Relaxed surfaces of Ti2CN (R-3m)

Miller indices refer to the conventional cell with roughly a = 3.0 Å, c = 14.8 Å. A slab's termination, or an adsorbate's site, needn't be the most stable one. Unless it was free, the lattice is the bulk crystal's, which may come from another functional.

A (10-14) slab (4 C, 4 N and 8 Ti atoms), relaxed in r2SCAN:
16
Lattice="3.0225 0 0 0 6.0581 0 0 0 21.1318" pbc="T T F"
C 1.511 4.536 7.325
N 1.511 1.524 7.361
Ti 0 0.005 7.45
Ti 0 3.036 7.483
Ti 1.511 1.494 9.527
N 0 3.031 9.455
Ti 1.511 4.565 9.527
C 0 6.055 9.467
Ti 0 0.014 11.605
Ti 0 3.002 11.605
C 1.511 1.512 11.664
N 1.511 4.535 11.676
Ti 1.511 4.531 13.649
Ti 1.511 1.503 13.682
C 0 3.03 13.807
N 0 6.043 13.771

A (10-14) slab with H added as an adsorbate (8 C, 1 H, 8 N and 16 Ti atoms), relaxed in r2SCAN with the first 16 atoms held:
33
Lattice="6.0451 0 0 0 6.0581 0 0 0 21.1318" pbc="T T F"
N 1.511 1.524 6.111
N 4.534 1.524 6.111
C 1.511 4.536 6.075
C 4.534 4.536 6.075
Ti 0 0.005 6.2
Ti 3.023 0.005 6.2
Ti 0 3.036 6.233
Ti 3.023 3.036 6.233
N 0 3.031 8.205
N 3.023 3.031 8.205
C 0 6.055 8.217
C 3.023 6.055 8.217
Ti 1.511 1.494 8.277
Ti 4.534 1.494 8.277
Ti 1.511 4.565 8.277
Ti 4.534 4.565 8.277
Ti 0 0.016 10.35
Ti 3.023 0.014 10.332
Ti 0 3.003 10.341
Ti 3.023 2.998 10.343
C 1.509 1.513 10.412
C 4.536 1.513 10.412
N 1.512 4.535 10.419
N 4.533 4.535 10.419
Ti 1.537 1.476 12.413
Ti 4.508 1.476 12.413
Ti 1.548 4.559 12.369
Ti 4.497 4.559 12.369
N 0 6.034 12.525
N 3.023 6.038 12.535
C 0 3.018 12.64
C 3.023 3.029 12.558
H 0 3.245 13.736
